Relaxed surfaces of Ni6CuAl (P4/mmm)

Miller indices refer to the conventional cell with roughly a = 3.5 Å, c = 7.1 Å. A slab's termination, or an adsorbate's site, needn't be the most stable one. Unless it was free, the lattice is the bulk crystal's, which may come from another functional.

A (112) slab (5 Al, 5 Cu and 30 Ni atoms, net moment 15.2 μB), relaxed in r2SCAN:
40
Lattice="4.9634 0 0 0 8.6172 0 0 0 22.2673" pbc="T T F"
Al 2.482 2.892 7.032
Ni 1.237 0.729 7.113
Ni 3.726 0.729 7.113
Ni 0 2.894 7.111
Ni 1.233 5.052 7.139
Ni 3.731 5.052 7.139
Cu 0 7.2 7.058
Ni 2.482 7.204 7.134
Al 0 1.459 9.117
Ni 2.482 1.462 9.095
Ni 1.251 3.619 9.108
Ni 3.713 3.619 9.108
Ni 0 5.778 9.119
Cu 2.482 5.766 9.129
Ni 1.233 7.905 9.1
Ni 3.73 7.905 9.1
Ni 0 0.02 11.134
Al 2.482 0.02 11.134
Ni 1.241 2.182 11.129
Ni 3.723 2.182 11.129
Cu 0 4.329 11.134
Ni 2.482 4.329 11.134
Ni 1.241 6.476 11.139
Ni 3.723 6.476 11.139
Ni 0 2.88 13.148
Cu 2.482 2.892 13.138
Ni 1.233 0.753 13.167
Ni 3.73 0.753 13.167
Ni 1.251 5.039 13.159
Ni 3.713 5.039 13.159
Al 0 7.199 13.15
Ni 2.482 7.195 13.173
Ni 2.482 1.454 15.133
Ni 1.233 3.606 15.129
Ni 3.731 3.606 15.129
Cu 0 1.458 15.21
Ni 0 5.763 15.156
Al 2.482 5.765 15.236
Ni 1.237 7.929 15.155
Ni 3.726 7.929 15.155

A (112) slab with CH3 added as an adsorbate (10 Al, 1 C, 10 Cu, 3 H and 60 Ni atoms, net moment 29.3 μB), relaxed in r2SCAN with the first 48 atoms held:
84
Lattice="-9.9267 0 0 -4.9634 -8.6172 0 0 0 22.2673" pbc="T T F"
Al -12.408 -5.725 5.782
Al -7.445 -5.725 5.782
Cu -9.927 -1.417 5.808
Cu -4.963 -1.417 5.808
Ni -13.653 -7.888 5.863
Ni -11.164 -7.888 5.863
Ni -8.69 -7.888 5.863
Ni -6.2 -7.888 5.863
Ni -9.927 -5.723 5.861
Ni -4.963 -5.723 5.861
Ni -11.159 -3.565 5.889
Ni -8.694 -3.565 5.889
Ni -6.196 -3.565 5.889
Ni -3.731 -3.565 5.889
Ni -7.445 -1.413 5.884
Ni -2.482 -1.413 5.884
Ni -12.408 -7.155 7.845
Ni -7.445 -7.155 7.845
Al -9.927 -7.158 7.867
Al -4.963 -7.158 7.867
Ni -11.177 -4.998 7.858
Ni -8.676 -4.998 7.858
Ni -6.214 -4.998 7.858
Ni -3.713 -4.998 7.858
Cu -7.445 -2.851 7.879
Cu -2.482 -2.851 7.879
Ni -9.927 -2.84 7.869
Ni -4.963 -2.84 7.869
Ni -8.694 -0.712 7.85
Ni -6.196 -0.712 7.85
Ni -3.73 -0.712 7.85
Ni -1.233 -0.712 7.85
Al -12.408 -8.597 9.884
Ni -9.927 -8.597 9.884
Al -7.445 -8.597 9.884
Ni -4.963 -8.597 9.884
Ni -11.167 -6.435 9.879
Ni -8.686 -6.435 9.879
Ni -6.204 -6.435 9.879
Ni -3.723 -6.435 9.879
Cu -9.927 -4.288 9.884
Ni -7.445 -4.288 9.884
Cu -4.963 -4.288 9.884
Ni -2.482 -4.288 9.884
Ni -8.686 -2.142 9.889
Ni -6.204 -2.142 9.889
Ni -3.723 -2.142 9.889
Ni -1.241 -2.142 9.889
Ni -13.657 -7.864 11.915
Ni -11.164 -7.874 11.925
Ni -8.69 -7.874 11.925
Ni -6.197 -7.864 11.915
Cu -12.409 -5.725 11.882
Ni -9.927 -5.742 11.889
Cu -7.445 -5.725 11.882
Ni -4.963 -5.735 11.899
Ni -11.178 -3.58 11.893
Ni -8.676 -3.58 11.893
Ni -6.201 -3.577 11.918
Ni -3.726 -3.577 11.918
Al -9.927 -1.421 11.896
Ni -7.441 -1.411 11.923
Al -4.963 -1.42 11.946
Ni -2.486 -1.411 11.923
Ni -12.419 -7.164 13.872
Ni -7.434 -7.164 13.872
Cu -9.927 -7.135 13.937
Ni -11.161 -5.014 13.869
Ni -8.692 -5.014 13.869
Ni -6.194 -5.018 13.874
Ni -3.733 -5.018 13.874
Ni -9.927 -2.858 13.894
Al -7.459 -2.863 13.935
Al -2.468 -2.863 13.935
Ni -8.696 -0.686 13.895
Ni -1.231 -0.686 13.895
Cu -4.963 -7.161 13.963
Ni -4.963 -2.836 14.01
Ni -6.202 -0.701 13.985
Ni -3.725 -0.701 13.985
C -4.963 -1.364 15.551
H -4.963 -2.355 16.041
H -5.846 -0.825 15.958
H -4.08 -0.825 15.958

A (112) slab with CH3 added as an adsorbate (10 Al, 1 C, 10 Cu, 3 H and 60 Ni atoms, net moment 29.5 μB), relaxed in r2SCAN with the first 48 atoms held:
84
Lattice="-9.9267 0 0 -4.9634 -8.6172 0 0 0 22.2673" pbc="T T F"
Al -12.408 -5.725 5.782
Al -7.445 -5.725 5.782
Cu -9.927 -1.417 5.808
Cu -4.963 -1.417 5.808
Ni -13.653 -7.888 5.863
Ni -11.164 -7.888 5.863
Ni -8.69 -7.888 5.863
Ni -6.2 -7.888 5.863
Ni -9.927 -5.723 5.861
Ni -4.963 -5.723 5.861
Ni -11.159 -3.565 5.889
Ni -8.694 -3.565 5.889
Ni -6.196 -3.565 5.889
Ni -3.731 -3.565 5.889
Ni -7.445 -1.413 5.884
Ni -2.482 -1.413 5.884
Ni -12.408 -7.155 7.845
Ni -7.445 -7.155 7.845
Al -9.927 -7.158 7.867
Al -4.963 -7.158 7.867
Ni -11.177 -4.998 7.858
Ni -8.676 -4.998 7.858
Ni -6.214 -4.998 7.858
Ni -3.713 -4.998 7.858
Cu -7.445 -2.851 7.879
Cu -2.482 -2.851 7.879
Ni -9.927 -2.84 7.869
Ni -4.963 -2.84 7.869
Ni -8.694 -0.712 7.85
Ni -6.196 -0.712 7.85
Ni -3.73 -0.712 7.85
Ni -1.233 -0.712 7.85
Al -12.408 -8.597 9.884
Ni -9.927 -8.597 9.884
Al -7.445 -8.597 9.884
Ni -4.963 -8.597 9.884
Ni -11.167 -6.435 9.879
Ni -8.686 -6.435 9.879
Ni -6.204 -6.435 9.879
Ni -3.723 -6.435 9.879
Cu -9.927 -4.288 9.884
Ni -7.445 -4.288 9.884
Cu -4.963 -4.288 9.884
Ni -2.482 -4.288 9.884
Ni -8.686 -2.142 9.889
Ni -6.204 -2.142 9.889
Ni -3.723 -2.142 9.889
Ni -1.241 -2.142 9.889
Ni -13.648 -7.866 11.922
Ni -11.169 -7.866 11.922
Ni -8.696 -7.861 11.906
Ni -6.194 -7.861 11.906
Cu -12.408 -5.725 11.917
Ni -9.933 -5.728 11.909
Cu -7.445 -5.725 11.884
Ni -4.957 -5.728 11.909
Ni -11.169 -3.587 11.913
Ni -8.677 -3.578 11.907
Ni -6.213 -3.578 11.907
Ni -3.721 -3.587 11.913
Al -9.929 -1.417 11.895
Ni -7.445 -1.423 11.917
Al -4.961 -1.417 11.895
Ni -2.482 -1.419 11.905
Ni -12.408 -7.172 13.947
Cu -9.903 -7.17 13.938
Ni -7.445 -7.16 13.875
Cu -4.988 -7.17 13.938
Ni -8.692 -5.001 13.87
Ni -6.199 -5.001 13.87
Ni -9.92 -2.85 13.898
Ni -4.97 -2.85 13.898
Al -2.482 -2.833 13.933
Ni -8.686 -0.696 13.891
Ni -6.204 -0.696 13.891
Ni -3.726 -0.687 13.895
Ni -1.238 -0.687 13.895
Ni -11.172 -5.008 13.968
Ni -3.718 -5.008 13.968
Al -7.445 -2.852 13.988
C -12.408 -5.772 15.492
H -12.408 -6.818 15.878
H -11.522 -5.289 15.952
H -3.368 -5.289 15.952

A (112) slab with CH3 added as an adsorbate (10 Al, 1 C, 10 Cu, 3 H and 60 Ni atoms, net moment 29.2 μB), relaxed in r2SCAN with the first 48 atoms held:
84
Lattice="-9.9267 0 0 -4.9634 -8.6172 0 0 0 22.2673" pbc="T T F"
Al -12.408 -5.725 5.782
Al -7.445 -5.725 5.782
Cu -9.927 -1.417 5.808
Cu -4.963 -1.417 5.808
Ni -13.653 -7.888 5.863
Ni -11.164 -7.888 5.863
Ni -8.69 -7.888 5.863
Ni -6.2 -7.888 5.863
Ni -9.927 -5.723 5.861
Ni -4.963 -5.723 5.861
Ni -11.159 -3.565 5.889
Ni -8.694 -3.565 5.889
Ni -6.196 -3.565 5.889
Ni -3.731 -3.565 5.889
Ni -7.445 -1.413 5.884
Ni -2.482 -1.413 5.884
Ni -12.408 -7.155 7.845
Ni -7.445 -7.155 7.845
Al -9.927 -7.158 7.867
Al -4.963 -7.158 7.867
Ni -11.177 -4.998 7.858
Ni -8.676 -4.998 7.858
Ni -6.214 -4.998 7.858
Ni -3.713 -4.998 7.858
Cu -7.445 -2.851 7.879
Cu -2.482 -2.851 7.879
Ni -9.927 -2.84 7.869
Ni -4.963 -2.84 7.869
Ni -8.694 -0.712 7.85
Ni -6.196 -0.712 7.85
Ni -3.73 -0.712 7.85
Ni -1.233 -0.712 7.85
Al -12.408 -8.597 9.884
Ni -9.927 -8.597 9.884
Al -7.445 -8.597 9.884
Ni -4.963 -8.597 9.884
Ni -11.167 -6.435 9.879
Ni -8.686 -6.435 9.879
Ni -6.204 -6.435 9.879
Ni -3.723 -6.435 9.879
Cu -9.927 -4.288 9.884
Ni -7.445 -4.288 9.884
Cu -4.963 -4.288 9.884
Ni -2.482 -4.288 9.884
Ni -8.686 -2.142 9.889
Ni -6.204 -2.142 9.889
Ni -3.723 -2.142 9.889
Ni -1.241 -2.142 9.889
Ni -13.654 -7.865 11.91
Ni -11.157 -7.866 11.912
Ni -8.696 -7.866 11.912
Ni -6.199 -7.865 11.91
Cu -12.422 -5.722 11.906
Ni -9.927 -5.745 11.892
Cu -7.431 -5.722 11.906
Ni -4.963 -5.731 11.905
Ni -11.176 -3.585 11.897
Ni -8.677 -3.585 11.897
Ni -6.207 -3.582 11.913
Ni -3.72 -3.582 11.913
Al -9.927 -1.421 11.899
Ni -7.444 -1.418 11.909
Al -4.963 -1.434 11.919
Ni -2.482 -1.418 11.909
Ni -12.397 -7.187 13.875
Ni -7.456 -7.187 13.875
Cu -4.963 -7.202 13.932
Ni -11.146 -5.021 13.871
Ni -8.707 -5.021 13.871
Ni -6.213 -5.029 13.943
Ni -3.713 -5.029 13.943
Ni -9.927 -2.861 13.903
Al -7.466 -2.847 13.934
Al -2.46 -2.847 13.934
Ni -8.69 -0.699 13.901
Ni -6.203 -0.695 13.9
Ni -3.724 -0.695 13.9
Ni -1.237 -0.699 13.901
Cu -9.927 -7.171 13.958
Ni -4.963 -2.872 13.998
C -4.963 -4.413 15.464
H -5.848 -4.944 15.887
H -4.078 -4.944 15.887
H -4.963 -3.403 15.932
